Relaxed surfaces of Rb2SnF2Br2 (Pnma)

Miller indices refer to the conventional cell with roughly a = 9.1 Å, b = 17.6 Å, c = 5.0 Å. A slab's termination, or an adsorbate's site, needn't be the most stable one. Unless it was free, the lattice is the bulk crystal's, which may come from another functional.

A (010) slab (8 Br, 8 F, 8 Rb and 4 Sn atoms), relaxed in r2SCAN+rVV10:
28
Lattice="4.9965 0 0 0 9.2056 0 0 0 30.334" pbc="T T F"
Br 1.234 1.135 7.94
Br 1.264 5.738 7.94
Rb 3.724 3.393 8.654
Rb 3.771 7.996 8.654
Sn 0.928 1.021 10.848
F 2.897 1.559 10.846
F 0.472 3.06 10.843
Sn 1.57 5.624 10.848
F 4.598 6.162 10.846
F 2.027 7.663 10.843
Rb 3.736 3.428 13.098
Rb 3.758 8.031 13.098
Br 1.253 1.172 13.781
Br 1.246 5.775 13.781
Br 3.751 3.43 16.553
Br 3.744 8.033 16.553
Rb 1.238 1.175 17.236
Rb 1.26 5.777 17.236
F 2.97 1.543 19.491
F 0.399 3.043 19.488
Sn 3.426 3.581 19.486
F 4.525 6.146 19.491
F 2.1 7.646 19.488
Sn 4.068 8.184 19.486
Rb 1.226 1.21 21.68
Rb 1.272 5.813 21.68
Br 3.732 3.468 22.394
Br 3.763 8.071 22.394

A (010) slab (8 Br, 8 F, 8 Rb and 4 Sn atoms), relaxed in r2SCAN+rVV10:
28
Lattice="4.9965 0 0 0 9.2056 0 0 0 33.0842" pbc="T T F"
Sn 1.605 0.998 7.665
F 3.001 2.41 7.911
F 3.016 8.805 7.912
Rb 3.771 7.756 10.248
Rb 3.768 3.441 10.251
Br 1.233 0.995 10.437
Br 1.271 5.598 10.809
Br 3.757 3.21 13.628
Br 3.762 7.92 13.63
Rb 1.275 5.613 14.228
Rb 1.248 1.001 14.319
Sn 3.418 3.389 16.539
F 4.543 5.961 16.511
F 2.114 7.443 16.526
Sn 4.077 7.992 16.545
F 2.952 1.358 16.573
F 0.384 2.841 16.558
Rb 1.25 5.604 18.766
Rb 1.224 1.01 18.856
Br 3.733 3.317 19.454
Br 3.738 7.812 19.457
Br 1.227 0.995 22.275
Br 1.265 5.598 22.647
Rb 3.724 3.153 22.836
Rb 3.727 8.044 22.833
F 4.479 4.202 25.172
F 4.494 7.013 25.173
Sn 0.893 5.601 25.419

A (201) slab (32 Br, 32 F, 32 Rb and 16 Sn atoms), relaxed in r2SCAN+rVV10 with the first 52 atoms held:
112
Lattice="13.5869 0 0 0 17.1842 0 0 0 29.9136" pbc="T T F"
F 0.797 4.296 12.444
F 0.839 12.888 12.37
Sn 6.251 4.296 12.961
Sn 9.809 12.888 13.137
Rb 9.489 2.074 13.233
Rb 9.489 6.519 13.233
Br 6.11 1.375 13.274
Br 12.901 1.375 13.277
Rb 2.67 2.074 13.256
Rb 2.67 6.519 13.256
Br 6.11 7.217 13.274
Br 12.901 7.217 13.277
Br 2.689 9.967 13.254
Br 9.486 9.967 13.251
Rb 6.129 10.666 13.272
Rb 12.897 10.666 13.296
Rb 6.129 15.111 13.272
Rb 12.897 15.111 13.296
Br 2.689 15.809 13.254
Br 9.486 15.809 13.251
Sn 12.577 4.296 13.391
Sn 2.549 12.888 13.567
F 8.002 12.888 14.084
F 7.96 4.296 14.158
F 5.158 4.296 14.685
F 5.082 12.888 14.721
F 0.043 4.296 15.193
F 13.553 12.888 15.229
F 10.709 4.296 15.829
F 10.752 12.888 15.756
Sn 2.576 4.296 16.347
Sn 6.134 12.888 16.522
Rb 5.814 2.074 16.618
Rb 12.582 2.074 16.641
Rb 5.814 6.519 16.618
Rb 12.582 6.519 16.641
Br 5.811 9.967 16.637
Br 12.601 9.967 16.639
Br 5.811 15.809 16.637
Br 12.601 15.809 16.639
Br 2.435 1.375 16.66
Br 9.226 1.375 16.662
Br 2.435 7.217 16.66
Br 9.226 7.217 16.662
Rb 2.454 10.666 16.657
Rb 9.222 10.666 16.681
Rb 2.454 15.111 16.657
Rb 9.222 15.111 16.681
Sn 8.902 4.296 16.777
Sn 12.461 12.888 16.952
F 4.285 4.296 17.543
F 4.327 12.888 17.47
F 11.365 12.888 8.643
F 7.617 12.888 8.766
F 4.539 12.888 9.002
F 4.799 4.296 9.286
Sn 9.61 4.296 9.471
Rb 9.589 10.865 9.609
Rb 9.589 14.911 9.609
Sn 13.115 12.888 9.663
Br 9.686 1.416 9.827
Sn 2.843 4.296 9.848
Br 9.686 7.177 9.827
Br 2.899 1.373 9.928
Rb 6.228 1.894 9.853
F 11.615 4.296 9.87
Rb 6.228 6.698 9.853
Br 2.899 7.219 9.928
Br 6.222 9.968 9.862
Br 12.992 9.986 9.886
Rb 2.903 10.769 9.94
Rb 2.903 15.007 9.94
Br 6.222 15.809 9.862
Br 12.992 15.79 9.886
Rb 13.063 1.895 9.952
Rb 13.063 6.697 9.952
Sn 6.208 12.888 10.206
F 11.885 12.888 11.266
F 8.776 12.888 11.355
F 9.17 4.296 11.452
F 3.579 4.296 11.751
F 3.599 12.888 11.829
F 1.526 4.296 18.085
F 1.546 12.888 18.163
F 9.542 12.888 18.461
F 6.827 4.296 18.648
F 9.936 4.296 18.558
Sn 12.504 4.296 19.708
Br 5.719 1.394 20.028
Rb 2.222 2.177 19.973
Rb 2.222 6.415 19.973
Br 5.719 7.198 20.028
Br 2.226 9.965 19.985
Rb 5.648 10.488 19.962
F 7.096 12.888 20.043
Rb 5.648 15.289 19.962
Br 2.226 15.811 19.985
Br 12.489 1.375 20.051
Br 12.489 7.217 20.051
Br 9.026 10.008 20.087
Rb 12.483 10.486 20.06
Sn 2.281 12.888 20.065
Rb 12.483 15.29 20.06
Br 9.026 15.769 20.087
Rb 9.122 2.273 20.305
Sn 5.596 4.296 20.251
Rb 9.122 6.319 20.305
Sn 9.102 12.888 20.443
F 0.325 12.888 20.628
F 0.585 4.296 20.912
F 11.094 4.296 21.147
F 7.346 4.296 21.271

A (401) slab (40 Br, 40 F, 40 Rb and 20 Sn atoms), relaxed in r2SCAN+rVV10 with the first 64 atoms held:
140
Lattice="17.1842 0 0 0 22.0042 0 0 0 29.4312" pbc="T T F"
F 4.296 11.061 12.12
Sn 12.888 17.738 12.344
F 12.888 8.17 12.424
F 4.296 8.233 12.481
F 12.888 1.53 12.77
F 4.296 1.593 12.827
Sn 4.296 14.029 12.907
F 4.296 20.623 13.12
F 12.888 20.707 13.131
Br 1.375 3.261 13.163
Br 7.217 3.261 13.163
Rb 10.666 3.27 13.18
Rb 15.111 3.27 13.18
Sn 4.296 3.604 13.172
Rb 10.666 14.241 13.165
Rb 15.111 14.241 13.165
Br 1.375 14.259 13.161
Br 7.217 14.259 13.161
Br 9.967 0.042 14.18
Br 15.809 0.042 14.18
Rb 2.074 0.061 14.176
Rb 6.519 0.061 14.176
Sn 12.888 10.698 14.169
Rb 2.074 11.031 14.161
Rb 6.519 11.031 14.161
Br 9.967 11.041 14.178
Br 15.809 11.041 14.178
F 4.296 15.599 14.21
F 12.888 15.683 14.221
Sn 12.888 0.272 14.434
F 12.888 12.709 14.514
F 4.296 12.771 14.571
F 4.296 6.131 14.917
F 12.888 6.069 14.86
Sn 4.296 18.568 14.997
F 4.296 3.157 15.21
F 12.888 3.241 15.221
Br 1.375 7.799 15.253
Br 7.217 7.799 15.253
Rb 10.666 7.808 15.27
Rb 15.111 7.808 15.27
Sn 4.296 8.142 15.263
Br 1.375 18.798 15.252
Br 7.217 18.798 15.252
Rb 10.666 18.779 15.255
Rb 15.111 18.779 15.255
Rb 2.074 4.599 16.266
Rb 6.519 4.599 16.266
Br 9.967 4.58 16.27
Br 15.809 4.58 16.27
Sn 12.888 15.236 16.259
Rb 2.074 15.57 16.252
Rb 6.519 15.57 16.252
Br 9.967 15.579 16.268
Br 15.809 15.579 16.268
F 4.296 20.137 16.301
F 12.888 20.221 16.311
Sn 12.888 4.81 16.524
F 12.888 17.247 16.605
F 4.296 17.309 16.661
F 12.888 10.607 16.95
F 4.296 10.67 17.007
Sn 4.296 1.102 17.087
F 12.888 7.779 17.311
F 12.888 3.147 8.357
Sn 4.296 5.113 8.611
Br 1.358 5.022 8.948
Br 7.234 5.022 8.948
Rb 10.741 4.943 9.014
Rb 15.035 4.943 9.014
F 4.296 3.283 9.576
Sn 12.888 1.799 9.903
F 12.888 6.567 10.046
Rb 1.956 1.944 10.12
Rb 6.636 1.944 10.12
Br 9.976 1.898 10.08
Br 15.8 1.898 10.08
F 4.296 6.033 10.417
F 12.888 18.929 10.662
Sn 4.296 9.508 10.828
F 12.888 3.565 10.929
Br 1.353 9.693 11.115
Br 7.239 9.693 11.115
F 4.296 18.698 11.129
Br 1.38 20.671 11.135
Sn 4.296 20.729 11.073
Br 7.212 20.671 11.135
Rb 10.72 20.665 11.142
Rb 15.056 20.665 11.142
Rb 10.647 9.619 11.209
Rb 15.13 9.619 11.209
F 12.888 15.949 11.442
Rb 2.038 6.513 11.995
Rb 6.554 6.513 11.995
Br 9.966 6.457 12.009
Br 15.811 6.457 12.009
Sn 12.888 6.14 12.089
F 12.888 11.152 12.136
Rb 1.944 17.476 12.126
Rb 6.648 17.476 12.126
Br 9.951 17.505 12.11
Br 15.825 17.505 12.11
Br 1.359 1.335 17.321
Br 7.233 1.335 17.321
Rb 10.536 1.364 17.306
Rb 15.24 1.364 17.306
F 4.296 7.688 17.295
Sn 4.296 12.7 17.342
Rb 10.63 12.327 17.437
Rb 15.146 12.327 17.437
Br 1.374 12.383 17.423
Br 7.218 12.383 17.423
F 4.296 2.891 17.99
Rb 2.055 9.221 18.222
Rb 6.538 9.221 18.222
F 12.888 0.142 18.302
Br 9.945 9.147 18.317
Br 15.831 9.147 18.317
Rb 2.128 20.179 18.289
Rb 6.464 20.179 18.289
Br 9.972 20.173 18.296
Br 15.804 20.173 18.296
Sn 12.888 20.115 18.358
F 4.296 15.275 18.502
Sn 12.888 9.332 18.603
F 4.296 21.915 18.77
F 12.888 12.807 19.015
Rb 10.549 16.896 19.311
Rb 15.228 16.896 19.311
F 4.296 12.273 19.386
Br 1.384 16.942 19.351
Br 7.208 16.942 19.351
Sn 4.296 17.041 19.528
F 12.888 15.557 19.855
Rb 2.149 13.897 20.417
Rb 6.443 13.897 20.417
Br 9.95 13.818 20.484
Br 15.826 13.818 20.484
Sn 12.888 13.727 20.82
F 4.296 15.693 21.074

A (101) slab (24 Br, 24 F, 24 Rb and 12 Sn atoms), relaxed in r2SCAN+rVV10 with the first 28 atoms held:
84
Lattice="10.4742 0 0 0 17.1842 0 0 0 28.4204" pbc="T T F"
Sn 9.593 12.888 12.341
Rb 9.322 2.074 12.535
Rb 9.322 6.519 12.535
Br 9.324 9.967 12.554
Br 9.324 15.809 12.554
F 3.399 4.296 13.052
F 3.339 12.888 13.111
Sn 6.169 4.296 13.325
Br 6.137 1.375 13.667
Br 6.137 7.217 13.667
Rb 6.155 10.666 13.659
Rb 6.155 15.111 13.659
F 8.19 12.888 13.822
F 8.173 4.296 13.905
F 0.857 12.888 14.515
F 0.841 4.296 14.598
Rb 2.876 2.074 14.762
Rb 2.876 6.519 14.762
Br 2.894 9.967 14.753
Br 2.894 15.809 14.753
Sn 2.862 12.888 15.095
F 5.692 4.296 15.309
F 5.632 12.888 15.368
Br 10.181 1.375 15.866
Br 10.181 7.217 15.866
Rb 10.183 10.666 15.885
Rb 10.183 15.111 15.885
Sn 9.912 4.296 16.079
Sn 1.575 12.888 7.98
Br 1.261 10.011 8.265
Br 1.261 15.765 8.265
Rb 1.1 1.861 8.381
Rb 1.1 6.731 8.381
F 6.545 12.888 8.727
Sn 8.506 4.296 8.928
F 10.276 12.888 9.024
Rb 8.513 10.689 9.145
Rb 8.513 15.088 9.145
Br 8.401 1.361 9.274
F 6.479 4.296 9.255
Br 8.401 7.231 9.274
F 0.79 4.296 9.414
F 2.589 12.888 9.765
F 3.433 4.296 10.27
Br 5.403 9.991 10.302
Br 5.403 15.785 10.302
Rb 5.241 2.106 10.379
Rb 5.241 6.486 10.379
Sn 5.589 12.888 10.485
F 8.652 4.296 10.95
F 7.762 12.888 11.121
Br 2.115 1.321 11.493
Sn 1.832 4.296 11.537
Br 2.115 7.271 11.493
Rb 2.224 10.683 11.487
Rb 2.224 15.093 11.487
Rb 6.807 2.091 16.933
Rb 6.807 6.501 16.933
Br 6.916 9.913 16.927
Sn 7.199 12.888 16.883
Br 6.916 15.863 16.927
F 1.269 4.296 17.3
F 0.379 12.888 17.47
Sn 3.442 4.296 17.935
Rb 3.79 10.699 18.041
Rb 3.79 15.078 18.041
Br 3.628 1.399 18.118
Br 3.628 7.193 18.118
F 5.598 12.888 18.15
F 6.442 4.296 18.655
F 8.241 12.888 19.006
Br 0.63 9.953 19.147
Br 0.63 15.823 19.147
F 2.552 12.888 19.165
Rb 0.518 2.096 19.275
Rb 0.518 6.496 19.275
F 9.229 4.296 19.396
Sn 0.525 12.888 19.493
F 2.486 4.296 19.693
Rb 7.931 10.453 20.039
Rb 7.931 15.323 20.039
Br 7.77 1.419 20.155
Br 7.77 7.173 20.155
Sn 7.456 4.296 20.44
